Relaxed structures from a DFT study of an O vacancy near the interface of amorphous Al2O3 on amorphous SiO2

They can include metastable forms and reference structures, such as a clean host or a free molecule. Learned potentials proposed many of the starting structures, and made any amorphous part.

A periodic cell (Al52O147Si35, charge +2), relaxed in r2SCAN:
234
Lattice="11 0 0 0 11 0 0 0 24.3453" pbc="T T T"
Al 5.394 1.072 0.04
O 4.397 2.514 0.065
Al 2.538 2.905 0.068
O 3.742 9.227 0.087
O 0.859 2.234 0.214
O 2.924 6.515 0.219
Si 6.758 7.392 0.33
Si 8.375 5.13 0.501
Al 10.389 2.947 0.84
Al 0.516 0.638 1.105
O 2.495 0.623 1.201
O 7.047 4.308 1.193
Al 9.618 7.72 1.165
O 7.873 8.302 1.236
O 5.696 6.706 1.294
O 9.705 1.441 1.429
O 5.052 0.348 1.649
O 9.193 5.999 1.646
O 1.914 8.333 1.602
Al 3.606 10.254 1.554
O 2.716 3.33 1.793
Al 2.388 6.626 1.968
O 10.882 3.587 2.419
Al 3.007 1.724 2.508
O 1.132 5.607 2.54
O 10.482 8.402 2.513
Al 8.5 1.19 2.668
O 7.397 10.824 2.708
O 0.444 10.956 2.784
Al 10.239 5.195 2.854
Al 7.348 9.062 2.877
Al 1.079 9.295 2.904
O 7.006 2.293 2.967
Al 1.549 3.868 3.018
Al 5.33 6.809 2.987
Al 7.135 4.101 3.054
Al 5.852 0.907 3.234
O 3.053 10.029 3.192
O 3.562 6.521 3.296
O 5.783 8.448 3.264
O 8.738 4.367 3.648
O 4.298 1.901 3.688
O 1.712 1.988 3.741
O 6.17 5.415 3.838
O 8.421 8.339 4.06
O 9.364 1.215 4.168
Al 0.181 1.113 4.283
O 10.257 6.171 4.276
Al 10.199 7.912 4.309
O 2.497 4.143 4.5
O 0.972 8.496 4.483
Al 3.873 10.313 4.724
O 5.563 10.871 4.677
Al 2.99 5.773 4.893
Al 3.115 2.397 5.073
Al 9.165 5.114 5.304
O 10.879 2.643 5.531
O 2.929 0.555 5.612
O 3.576 8.803 5.608
O 0.223 10.828 5.588
Al 9.101 2.034 5.714
Al 6.191 5.862 5.742
O 4.404 5.624 5.831
O 7.969 6.274 5.839
Al 7.902 8.109 5.779
Al 1.879 8.312 5.974
O 8.51 3.63 6.136
O 8.039 9.903 6.112
O 1.993 6.582 6.186
O 6.119 7.646 6.206
O 9.861 8.171 6.178
Al 6.625 10.963 6.153
O 7.032 1.643 6.251
O 10.379 5.298 6.634
Al 9.753 10.218 6.605
Al 1.602 0.089 6.671
O 3.585 2.928 6.691
Al 4.766 8.537 6.888
O 9.428 0.979 7.044
Al 0 3.683 6.974
O 6.115 4.5 6.969
Al 7.168 3.144 7.151
O 5.653 10.028 7.226
Al 4.363 4.493 7.312
O 1.74 9.448 7.371
O 1.564 4.114 7.625
Al 9.875 6.748 7.61
O 1.315 1.374 7.798
Al 1.838 5.824 7.914
Al 2.549 2.736 8.306
O 3.568 5.787 8.341
O 10.29 10.243 8.32
O 10.171 2.982 8.399
Al 10.564 1.159 8.475
O 0.458 6.847 8.462
O 8.819 8.002 8.513
O 4.061 8.753 8.513
O 8.715 5.568 8.654
O 7.364 3.186 8.934
O 4.29 3.505 8.962
Al 2.488 9.362 9.036
Al 5.785 9.577 8.989
Al 9.019 3.941 9.333
Al 9.017 9.56 9.335
O 7.412 10.31 9.342
Al 7.761 6.889 9.357
O 6.258 7.849 9.547
O 5.141 0.095 9.703
Al 5.849 3.571 9.854
O 1.948 2.686 9.976
O 2.498 10.852 9.964
O 1.78 5.397 10.108
Al 3.74 5.29 10.151
Al 0.707 6.833 10.244
O 10.887 0.935 10.274
O 5.641 5.236 10.341
O 1.93 8.161 10.27
Al 6.74 0.588 10.537
Al 1.635 1.198 10.879
O 9.815 4.124 10.868
O 8.349 1.188 10.957
O 9.526 9.806 10.959
O 5.935 2.357 11.13
O 7.806 6.672 11.091
O 4.034 6.827 11.091
O 10.327 7.224 11.138
Al 4.091 10.822 11.106
Al 5.888 6.934 11.162
Si 9.683 0.353 11.306
Al 1.526 3.927 11.282
Si 2.976 7.955 11.592
O 3.342 4.141 11.678
O 3.742 9.292 11.813
O 5.841 10.9 11.952
O 3.11 0.931 12.097
Si 9.07 7.037 12.113
O 0.974 2.361 12.222
O 7.611 3.952 12.179
Si 9.189 4.264 12.363
Si 6.459 2.949 12.612
O 0.915 4.981 12.56
O 2.029 7.372 12.736
O 6.032 7.797 12.675
O 10.225 0.606 12.807
O 9.28 5.724 13.021
O 8.598 8.213 13.103
Si 10.817 2.023 13.349
O 5.346 3.892 13.316
Si 3.736 4.03 13.281
O 9.729 3.18 13.395
Si 6.128 0.228 13.515
O 6.877 1.684 13.533
Si 1.651 5.995 13.548
Si 3.28 1.092 13.734
Si 7.093 8.394 13.72
O 3.173 2.683 14.004
O 3.071 5.304 14.034
O 6.948 9.992 14.095
O 4.687 0.463 14.205
O 2.16 0.245 14.514
O 0.683 6.471 14.728
O 0.234 1.867 14.89
O 6.971 7.631 15.137
Si 1.091 0.727 15.634
O 0.185 10.513 16.136
Si 10.973 6.591 16.157
O 9.752 5.534 16.333
O 10.408 8.081 16.459
Si 6.809 7.854 16.717
O 1.864 1.382 16.877
O 7.082 9.45 17.03
O 5.336 7.362 17.174
Si 10.675 9.463 17.248
O 1.106 6.285 17.252
O 8.09 1.234 17.514
O 7.738 6.781 17.49
Si 8.769 5.558 17.626
O 8.081 4.062 17.78
O 1.621 3.779 17.915
O 3.15 8.409 17.891
Si 7.875 10.604 17.881
O 9.367 10.021 18.003
Si 1.885 2.232 18.226
Si 4.171 7.191 18.239
Si 1.823 5.331 18.308
O 3.386 5.76 18.267
O 0.737 9.29 18.45
Si 8.046 2.586 18.476
O 3.335 2.053 18.935
O 9.668 6.026 18.897
Si 2.219 9.118 18.998
O 0.817 1.577 19.292
O 7.016 10.675 19.26
O 6.711 2.319 19.394
O 2.868 10.518 19.445
O 9.271 2.648 19.572
O 1.102 5.543 19.762
O 4.684 7.351 19.8
Si 3.409 0.895 20.064
Si 6.446 0.897 20.137
Si 10.591 5.949 20.21
O 2.25 8.129 20.294
O 4.91 0.742 20.555
Si 0.842 1.409 20.911
Si 9.638 3.283 21.019
Si 3.621 7.636 20.983
O 9.856 4.846 21.118
O 10.596 7.213 21.203
O 2.429 1.337 21.318
O 0.111 0.114 21.535
O 7.203 0.779 21.555
O 0.027 2.643 21.556
O 4.175 8.872 21.887
O 8.406 3.021 22.049
O 3.397 6.393 21.998
O 9.715 9.228 22.521
Si 10.747 7.962 22.612
Si 7.908 1.642 22.674
O 1.307 8.361 22.84
Si 10.296 10.684 22.87
O 9.105 0.745 23.25
Si 4.906 9.337 23.206
O 5.32 10.851 23.247
O 2.479 4.242 23.348
Si 3.485 5.477 23.314
O 5.013 5.015 23.562
O 6.114 8.35 23.576
O 6.797 2.122 23.871
O 7.671 6.249 23.928
O 10.348 7.264 24.029
Al 2.274 8.187 24.196
O 0.187 10.509 24.211
Al 5.791 3.682 24.28
O 9.377 4.031 24.33

A periodic cell (Al52O147Si35, charge +1, net moment 1 μB), relaxed in r2SCAN:
234
Lattice="11 0 0 0 11 0 0 0 24.3453" pbc="T T T"
Al 2.12 2.758 0.118
Al 5.679 1.096 0.173
O 0.502 2.145 0.187
O 2.718 6.415 0.229
O 3.545 9.345 0.195
Si 6.672 7.584 0.418
Si 8.348 5.29 0.524
O 5.096 2.71 0.701
Al 10.918 0.574 0.884
O 2.895 1.241 0.861
Al 10.155 3.037 0.86
Al 9.54 7.801 1.212
O 7.119 4.507 1.346
O 5.606 6.868 1.347
O 7.813 8.449 1.329
O 9.43 1.489 1.383
Al 3.501 10.665 1.436
O 1.738 8.161 1.637
O 2.592 3.602 1.667
O 9.197 6.103 1.696
O 5.122 0.371 1.754
Al 3.847 2.398 1.937
Al 2.292 6.507 1.996
O 10.757 3.639 2.37
O 10.367 8.55 2.531
O 0.382 10.973 2.506
O 1.042 5.59 2.721
Al 8.394 1.333 2.769
Al 1.053 9.304 2.801
Al 10.213 5.274 2.933
O 7.379 10.932 2.916
Al 5.253 6.912 3.043
Al 7.264 9.17 2.97
O 2.881 10.136 2.998
O 6.987 2.415 3.127
Al 1.444 3.771 3.058
Al 7.119 4.235 3.146
Al 5.827 1.006 3.344
O 3.499 6.567 3.302
O 5.718 8.535 3.386
O 4.32 2.123 3.598
O 8.728 4.472 3.727
O 1.575 2.077 3.761
O 6.127 5.534 3.905
Al 0.239 0.985 3.998
O 9.504 1.438 4.091
O 8.348 8.444 4.119
O 10.17 6.315 4.332
Al 10.118 8.047 4.327
O 2.531 4.185 4.425
O 0.893 8.633 4.448
Al 3.734 10.355 4.565
O 5.402 10.957 4.702
Al 3.012 2.451 4.949
Al 2.921 5.812 4.874
Al 9.109 5.24 5.371
O 2.848 0.607 5.499
O 3.468 8.884 5.529
O 0.151 10.953 5.485
Al 9.367 2.354 5.598
O 10.889 3.175 5.55
Al 6.123 5.956 5.794
Al 7.802 8.232 5.82
O 4.321 5.716 5.853
O 7.903 6.399 5.915
Al 1.782 8.407 5.933
O 8.361 3.698 6.097
O 7.899 10.055 6.122
Al 6.433 0.076 6.215
O 1.924 6.679 6.175
O 6.024 7.735 6.23
O 9.793 8.36 6.202
O 6.563 1.73 6.512
Al 9.626 10.409 6.516
Al 1.53 0.208 6.587
O 3.445 3.001 6.636
O 10.27 5.503 6.727
Al 4.632 8.606 6.841
O 9.384 1.2 6.886
O 6.046 4.612 7.024
Al 10.965 3.952 7.086
Al 7.075 3.207 7.171
O 5.521 10.055 7.245
Al 4.284 4.543 7.288
O 1.636 9.567 7.322
O 1.229 1.477 7.738
O 1.534 4.284 7.709
Al 9.815 6.941 7.651
Al 1.821 5.994 7.915
O 10.127 10.444 8.241
Al 2.483 2.824 8.261
Al 10.477 1.311 8.406
O 10.101 3.126 8.416
O 3.528 5.869 8.367
O 0.425 7.007 8.488
O 8.727 8.129 8.53
O 3.921 8.773 8.481
O 8.678 5.701 8.735
O 4.222 3.553 8.931
O 7.317 3.313 8.966
Al 2.37 9.435 8.997
Al 5.672 9.614 8.977
Al 8.912 9.708 9.281
O 7.294 10.387 9.316
Al 8.943 4.061 9.373
Al 7.696 7 9.393
O 6.169 7.918 9.581
O 5.031 0.126 9.7
Al 5.77 3.641 9.836
O 1.867 2.768 9.944
O 2.398 10.907 9.952
O 10.805 1.04 10.224
Al 3.66 5.372 10.16
O 1.706 5.502 10.168
Al 0.636 6.931 10.275
O 1.845 8.269 10.296
O 5.546 5.287 10.387
Al 6.643 0.646 10.509
Al 1.558 1.276 10.831
O 8.264 1.247 10.915
O 9.779 4.186 10.905
O 9.472 9.888 10.897
O 5.878 2.402 11.104
O 7.721 6.739 11.124
O 3.952 6.919 11.091
Al 3.999 10.864 11.093
Al 5.801 6.983 11.178
O 10.25 7.285 11.18
Si 9.613 0.438 11.253
Al 1.452 3.99 11.275
Si 2.891 8.037 11.604
O 3.281 4.184 11.661
O 3.632 9.379 11.882
O 5.786 10.922 11.935
O 3.082 1.048 12.032
Si 8.987 7.091 12.144
O 0.91 2.396 12.211
O 7.578 3.974 12.202
Si 9.15 4.312 12.399
Si 6.42 2.961 12.589
O 0.876 4.989 12.614
O 1.947 7.41 12.73
O 5.925 7.823 12.703
O 10.135 0.666 12.765
O 9.21 5.777 13.054
O 8.496 8.262 13.136
Si 10.763 2.051 13.347
O 5.295 3.881 13.304
Si 3.692 4.061 13.254
O 9.705 3.237 13.437
Si 6.06 0.251 13.499
O 6.844 1.69 13.504
Si 1.644 6.022 13.551
Si 3.219 1.156 13.669
Si 6.983 8.406 13.753
O 3.086 2.737 13.991
O 3.088 5.365 14.003
O 6.815 9.999 14.14
O 4.621 0.544 14.172
O 2.09 0.245 14.364
O 0.742 6.472 14.785
O 0.174 1.82 14.888
O 6.854 7.584 15.141
Si 1.082 0.669 15.559
O 0.223 10.419 16.067
Si 0.098 6.488 16.241
O 9.933 5.365 16.395
O 10.513 7.964 16.57
Si 6.886 7.718 16.74
O 1.953 1.284 16.76
O 7.242 9.295 17.035
Si 10.794 9.399 17.245
O 1.266 6.173 17.296
O 7.853 6.582 17.355
O 5.483 7.253 17.391
O 8.152 1.089 17.498
Si 8.885 5.391 17.636
O 8.229 3.886 17.842
O 1.897 3.662 17.857
Si 7.996 10.463 17.887
O 3.269 8.306 17.954
O 9.505 9.944 18.03
Si 2.122 2.1 18.122
Si 1.961 5.195 18.351
O 3.505 5.676 18.425
Si 4.275 7.113 18.409
O 0.908 9.338 18.4
Si 8.199 2.395 18.515
O 3.599 1.837 18.758
O 9.716 5.934 18.923
Si 2.334 9.056 19.03
O 1.062 1.489 19.212
O 7.168 10.486 19.275
O 6.939 2.124 19.529
O 3.053 10.401 19.525
O 9.47 2.354 19.551
O 1.132 5.288 19.758
Si 3.661 0.804 20.01
O 4.689 7.328 19.987
Si 6.678 0.677 20.236
Si 10.627 5.693 20.225
O 2.227 8.055 20.308
O 5.122 0.589 20.577
Si 1.133 1.339 20.825
Si 9.77 2.985 21.021
O 9.836 4.562 21.041
Si 3.541 7.558 21.118
O 2.712 1.4 21.212
O 10.646 6.876 21.3
O 0.564 10.954 21.437
O 0.235 2.48 21.508
O 7.433 0.39 21.636
O 3.228 6.244 22.002
O 8.631 2.614 22.098
O 4.052 8.784 22.071
O 9.96 9.132 22.262
Si 10.797 7.78 22.6
Si 10.709 10.467 22.708
Si 8.179 1.232 22.773
O 1.35 8.156 22.833
O 9.561 0.5 23.223
O 2.472 4.002 23.33
Si 4.721 9.489 23.325
O 4.972 0.052 23.352
Si 3.319 5.373 23.366
O 4.845 5.148 23.722
O 6.034 8.647 23.749
O 7.608 6.461 24.015
O 7.298 1.412 24.098
O 10.256 7.344 24.061
O 0.506 10.342 24.149
Al 6.002 4.009 24.222
O 9.35 4.218 24.273
Al 2.192 8.166 24.291

A periodic cell (Al52O147Si35), relaxed in r2SCAN:
234
Lattice="11 0 0 0 11 0 0 0 24.3453" pbc="T T T"
Al 2.144 8.861 0.008
Al 5.423 1.043 0.084
Al 2.483 2.844 0.078
O 0.928 2.019 0.239
O 2.98 6.17 0.301
Si 6.965 7.415 0.308
O 3.962 8.958 0.272
O 4.097 2.149 0.399
Si 8.69 5.183 0.504
O 2.149 10.575 0.631
Al 0.47 0.374 0.84
Al 10.476 2.882 0.815
Al 5.703 4.766 0.758
O 9.663 1.393 1.246
Al 9.762 7.764 1.215
O 7.434 4.415 1.28
O 5.904 6.557 1.253
O 7.99 8.313 1.265
Al 3.665 10.272 1.55
O 1.813 8.128 1.598
O 5.127 0.241 1.704
O 2.602 3.553 1.73
O 9.42 6.059 1.694
Al 2.363 6.457 1.885
Al 4.268 3.096 2.061
O 10.88 3.571 2.382
Al 8.538 1.248 2.572
O 10.481 8.504 2.583
O 0.486 10.882 2.586
O 1.168 5.572 2.815
O 7.481 10.861 2.772
Al 7.391 9.112 2.859
Al 1.193 9.239 2.861
O 7.105 2.314 3.037
Al 10.342 5.201 2.97
Al 5.359 6.816 2.975
Al 1.522 3.703 3.118
Al 7.218 4.131 3.094
O 5.813 8.461 3.101
O 3.014 9.963 3.147
Al 5.898 0.927 3.226
O 3.608 6.54 3.227
O 4.443 2.12 3.57
O 8.812 4.408 3.727
O 1.624 2.034 3.904
O 6.265 5.51 3.889
Al 0.288 0.923 3.985
O 9.557 1.395 4.015
O 8.401 8.41 4.096
Al 10.19 8 4.334
O 2.701 4.133 4.41
O 10.228 6.271 4.354
O 0.961 8.582 4.504
Al 3.848 10.314 4.653
O 5.525 10.899 4.652
Al 2.996 5.8 4.795
Al 3.145 2.398 4.943
Al 9.174 5.193 5.371
Al 9.382 2.378 5.479
O 10.846 3.314 5.475
O 0.227 10.925 5.498
O 2.987 0.571 5.574
O 3.553 8.832 5.593
O 4.386 5.728 5.821
Al 6.203 5.929 5.764
Al 7.876 8.213 5.797
O 7.976 6.375 5.926
Al 1.862 8.368 5.962
O 8.348 3.67 6.075
O 1.979 6.63 6.148
O 7.962 10.046 6.105
Al 6.491 0.05 6.203
O 6.097 7.722 6.183
O 9.826 8.337 6.207
Al 9.68 10.432 6.475
Al 1.605 0.187 6.59
O 6.553 1.688 6.592
O 3.51 2.996 6.66
O 9.46 1.234 6.797
O 10.291 5.498 6.772
Al 4.714 8.541 6.881
O 6.082 4.61 7.033
Al 10.986 3.944 7.072
Al 7.091 3.183 7.173
O 5.589 10.014 7.245
Al 4.322 4.566 7.27
O 1.691 9.543 7.347
O 1.267 1.478 7.718
O 1.558 4.265 7.704
Al 9.834 6.947 7.65
Al 1.845 5.979 7.872
O 10.13 10.474 8.213
Al 2.523 2.825 8.253
Al 10.507 1.319 8.363
O 10.126 3.121 8.407
O 3.552 5.895 8.35
O 0.467 7.003 8.488
O 8.754 8.132 8.544
O 3.987 8.763 8.517
O 8.694 5.709 8.763
O 7.346 3.306 8.972
O 4.246 3.613 8.967
Al 2.421 9.4 9.016
Al 5.705 9.625 8.992
Al 8.931 9.723 9.255
O 7.319 10.41 9.319
Al 8.968 4.061 9.363
Al 7.729 7.012 9.43
O 6.21 7.94 9.645
O 5.052 0.132 9.714
Al 5.814 3.657 9.848
O 1.917 2.747 9.942
O 2.424 10.874 9.967
Al 3.711 5.361 10.147
O 10.832 1.039 10.198
O 1.754 5.478 10.178
Al 0.678 6.904 10.27
O 1.894 8.235 10.324
O 5.606 5.301 10.408
Al 6.666 0.659 10.519
Al 1.583 1.256 10.82
O 8.29 1.247 10.929
O 9.776 4.175 10.907
O 9.503 9.884 10.87
O 5.907 2.413 11.118
O 3.999 6.891 11.14
Al 4.025 10.841 11.108
Si 9.644 0.433 11.23
O 7.77 6.76 11.163
O 10.31 7.273 11.205
Al 1.509 3.973 11.278
Al 5.853 6.985 11.251
Si 2.928 8.006 11.642
O 3.318 4.164 11.685
O 3.682 9.348 11.9
O 5.816 10.915 11.944
O 3.096 1.014 12.047
O 0.939 2.382 12.201
O 7.589 3.986 12.249
Si 9.046 7.091 12.174
Si 9.169 4.303 12.406
Si 6.433 2.963 12.614
O 0.902 4.973 12.608
O 10.176 0.644 12.741
O 1.99 7.392 12.786
O 6.006 7.758 12.829
O 9.254 5.764 13.069
O 8.572 8.257 13.182
Si 10.79 2.03 13.333
O 5.306 3.868 13.342
Si 3.701 4.03 13.283
O 9.732 3.215 13.428
Si 6.084 0.242 13.51
O 6.852 1.688 13.521
Si 1.647 5.992 13.579
Si 3.227 1.111 13.685
Si 7.074 8.408 13.842
O 3.1 2.694 14.005
O 3.081 5.319 14.045
O 4.635 0.502 14.18
O 6.872 10.014 14.153
O 2.094 0.191 14.367
O 0.707 6.405 14.802
O 0.185 1.777 14.871
O 7.036 7.721 15.307
Si 1.07 0.615 15.556
O 0.19 10.396 16.102
Si 0.026 6.486 16.246
O 9.814 5.428 16.455
O 10.429 7.97 16.498
O 1.945 1.225 16.749
Si 6.864 7.79 16.909
O 1.16 6.152 17.333
O 5.423 7.157 17.294
Si 10.709 9.365 17.255
O 7.053 9.367 17.387
O 8.154 1.137 17.588
O 7.848 6.713 17.611
O 1.629 3.589 17.746
Si 8.873 5.484 17.781
O 3.131 8.06 17.84
O 8.229 3.974 17.935
Si 1.879 2.05 18.118
O 9.435 9.93 18.051
Si 7.957 10.552 18.106
Si 1.866 5.088 18.302
O 3.444 5.485 18.298
Si 4.205 6.934 18.303
O 0.789 9.139 18.418
Si 8.041 2.481 18.564
O 3.287 1.914 18.909
Si 2.284 8.91 18.908
O 9.776 5.961 19.048
O 0.765 1.343 19.096
O 3.01 10.327 19.057
O 6.55 2.288 19.201
O 7.318 10.783 19.596
O 9.098 2.354 19.817
O 1.142 5.127 19.758
Si 3.407 0.629 19.895
O 4.659 7.184 19.855
Si 6.394 0.997 20.186
Si 10.696 5.604 20.336
O 2.3 8.098 20.312
O 4.903 0.466 20.368
Si 0.8 1.164 20.729
O 2.344 0.823 21.124
O 9.749 4.56 21.135
Si 3.62 7.518 21.07
Si 9.738 2.972 21.186
O 0.303 2.569 21.334
O 10.784 0.084 21.35
O 0.029 6.684 21.456
O 6.765 1.5 21.652
O 3.329 6.24 21.985
O 4.258 8.709 21.97
O 9.879 8.827 22.087
O 8.979 2.446 22.51
Si 10.991 7.773 22.622
Si 9.983 10.351 22.567
O 8.487 10.915 22.795
Si 7.813 1.379 22.851
O 1.469 8.383 22.881
O 2.537 4.02 23.194
Si 3.459 5.332 23.323
Si 4.949 9.232 23.303
O 5.182 10.792 23.288
O 5.027 4.932 23.542
O 6.286 8.358 23.584
O 7.88 6.269 23.942
O 10.723 10.365 24.001
O 10.485 7.315 24.087
O 7.018 1.683 24.226
O 9.733 4.164 24.275

A periodic cell (Al52O147Si35, charge -2), relaxed in r2SCAN:
234
Lattice="11 0 0 0 11 0 0 0 24.3453" pbc="T T T"
O 3.465 1.164 0.022
Al 5.334 1.219 0.136
Al 2.39 8.227 0.07
Al 2.574 2.666 0.178
O 3.876 9.193 0.2
O 0.916 2.004 0.325
O 2.929 6.385 0.266
Si 6.946 7.349 0.345
Si 8.727 5.135 0.522
Al 0.784 0.221 0.735
Al 10.435 2.808 0.846
O 5.087 2.919 0.84
Al 5.769 4.574 0.771
O 9.393 1.525 1.233
Al 9.732 7.744 1.22
O 7.506 4.351 1.309
O 5.967 6.481 1.329
O 7.973 8.286 1.28
Al 3.361 10.73 1.257
O 5.045 0.329 1.737
O 9.471 6.027 1.703
O 1.866 8.006 1.73
O 2.729 3.42 1.825
Al 2.409 6.375 2.018
O 10.892 3.519 2.423
Al 4.406 3.346 2.458
O 10.495 8.522 2.529
O 0.361 10.938 2.534
Al 8.449 1.268 2.605
Al 1.237 9.343 2.74
O 7.43 10.848 2.799
O 1.204 5.476 2.879
Al 7.355 9.103 2.859
Al 10.342 5.145 3
Al 5.431 6.716 3.028
O 2.954 10.131 3.031
Al 1.542 3.615 3.136
Al 7.131 4.143 3.145
Al 5.846 0.916 3.208
O 7.058 2.309 3.169
O 5.84 8.373 3.204
O 3.656 6.487 3.303
O 4.448 2.113 3.759
O 8.787 4.397 3.776
Al 0.225 0.929 3.953
O 9.499 1.391 4.05
O 1.599 2.001 3.996
O 6.404 5.61 4.097
O 8.424 8.444 4.097
O 10.209 6.301 4.337
Al 10.216 8.046 4.266
O 0.965 8.652 4.435
O 2.73 4.089 4.453
Al 3.812 10.348 4.532
O 5.503 10.882 4.661
Al 3.031 5.757 4.831
Al 3.139 2.354 5.016
Al 9.152 5.243 5.372
Al 9.337 2.421 5.462
O 10.823 3.322 5.486
O 3.545 8.865 5.527
O 0.196 10.948 5.501
O 2.998 0.55 5.62
Al 7.884 8.271 5.785
O 4.393 5.722 5.899
Al 6.229 5.98 5.876
Al 1.859 8.398 5.878
O 8.345 3.724 6.145
O 8.048 6.459 6.103
O 1.975 6.654 6.104
O 7.94 10.085 6.122
Al 6.457 0.092 6.178
O 6.108 7.762 6.245
O 9.846 8.4 6.201
Al 9.666 10.462 6.45
Al 1.583 0.189 6.572
O 6.53 1.714 6.653
O 3.499 2.998 6.74
O 9.433 1.273 6.802
O 10.319 5.52 6.759
Al 4.699 8.622 6.821
Al 10.946 3.948 7.073
Al 7.085 3.205 7.214
O 6.085 4.653 7.158
Al 4.311 4.577 7.327
O 1.679 9.532 7.32
O 5.575 10.068 7.255
Al 9.781 6.975 7.571
O 1.246 1.469 7.732
O 1.514 4.276 7.723
Al 1.795 6 7.788
O 10.105 10.497 8.207
Al 10.477 1.328 8.343
Al 2.47 2.833 8.263
O 10.122 3.131 8.438
O 3.471 5.897 8.379
O 0.438 7.002 8.471
O 3.981 8.771 8.488
O 8.748 8.135 8.554
O 8.691 5.701 8.791
O 7.346 3.294 9.025
O 4.221 3.654 9.04
Al 2.403 9.386 8.978
Al 5.69 9.619 8.975
Al 8.916 9.73 9.238
O 7.301 10.401 9.34
Al 8.962 4.065 9.384
Al 7.725 7.012 9.428
O 5.032 0.119 9.726
O 6.2 7.937 9.659
Al 5.809 3.668 9.876
O 1.893 2.746 9.962
O 2.397 10.851 9.968
Al 3.671 5.339 10.15
O 10.802 1.039 10.205
Al 0.651 6.894 10.237
O 1.71 5.466 10.265
O 1.877 8.225 10.307
Al 6.642 0.644 10.525
O 5.597 5.301 10.45
Al 1.554 1.243 10.807
O 9.76 4.161 10.941
O 9.491 9.873 10.861
O 8.26 1.228 10.967
O 5.887 2.407 11.142
O 3.98 6.883 11.134
Al 3.99 10.817 11.098
Si 9.623 0.42 11.232
O 7.768 6.761 11.169
Al 5.836 6.98 11.243
O 10.319 7.259 11.233
Al 1.483 3.963 11.317
Si 2.9 7.989 11.625
O 3.299 4.147 11.717
O 3.646 9.334 11.912
O 3.084 1.008 12.038
O 5.793 10.897 11.954
O 0.917 2.354 12.214
Si 9.04 7.08 12.178
O 7.568 3.977 12.292
Si 9.15 4.292 12.434
Si 6.413 2.946 12.634
O 0.893 4.913 12.699
O 10.151 0.622 12.751
O 1.98 7.363 12.78
O 5.992 7.743 12.832
O 9.237 5.757 13.088
O 8.56 8.247 13.191
Si 10.765 2.008 13.34
Si 3.686 4.016 13.305
O 9.707 3.193 13.449
O 5.288 3.841 13.379
Si 6.059 0.222 13.514
O 6.828 1.667 13.542
Si 1.651 5.98 13.602
Si 3.207 1.097 13.673
Si 7.059 8.391 13.844
O 3.078 2.675 14.017
O 3.089 5.314 14.075
O 4.609 0.483 14.185
O 6.847 9.995 14.163
O 2.064 0.172 14.338
O 0.74 6.442 14.831
O 0.161 1.758 14.879
O 7.019 7.698 15.307
Si 1.082 0.62 15.552
O 0.225 10.414 16.154
Si 0.063 6.51 16.275
O 9.863 5.44 16.468
O 10.459 7.99 16.528
O 2.012 1.273 16.678
Si 6.889 7.786 16.915
O 5.457 7.156 17.34
Si 10.742 9.377 17.302
O 1.198 6.187 17.362
O 7.099 9.366 17.359
O 8.204 1.132 17.559
O 7.888 6.715 17.6
O 1.678 3.628 17.702
Si 8.908 5.482 17.788
O 8.253 3.976 17.895
O 3.164 8.053 17.867
Si 1.926 2.084 18.059
O 9.46 9.927 18.087
Si 7.983 10.559 18.1
Si 1.892 5.106 18.322
O 3.474 5.49 18.335
Si 4.238 6.937 18.354
Si 8.067 2.482 18.537
O 0.83 9.145 18.451
O 3.322 1.934 18.862
Si 2.333 8.928 18.931
O 0.785 1.378 18.989
O 3.075 10.345 18.992
O 6.555 2.285 19.113
O 9.796 5.952 19.063
O 7.301 10.792 19.558
O 9.11 2.375 19.786
O 1.15 5.113 19.763
Si 3.43 0.648 19.857
O 4.688 7.187 19.898
Si 6.41 1.032 20.161
O 2.355 8.144 20.345
O 4.915 0.514 20.363
Si 10.706 5.591 20.369
Si 0.792 1.18 20.627
O 2.324 0.812 21.035
O 10.725 0.11 21.139
O 9.747 4.544 21.14
Si 3.666 7.559 21.13
O 0.337 2.589 21.248
Si 9.751 2.95 21.189
O 0.051 6.666 21.481
O 6.841 1.601 21.565
O 3.337 6.25 22.011
O 4.323 8.754 21.985
O 10.008 8.865 22.006
Si 10.009 10.411 22.444
O 9.045 2.366 22.497
Si 0.037 7.793 22.635
O 8.469 10.861 22.623
Si 7.813 1.33 22.828
O 1.54 8.296 22.938
Si 5.009 9.338 23.332
O 5.474 10.826 23.306
O 2.701 4.006 23.413
Si 3.529 5.372 23.376
O 5.097 5.157 23.622
O 6.201 8.268 23.649
O 10.783 10.593 23.82
O 7.915 6.241 23.974
O 10.461 7.374 24.076
O 7.031 1.665 24.155
O 9.808 4.164 24.275
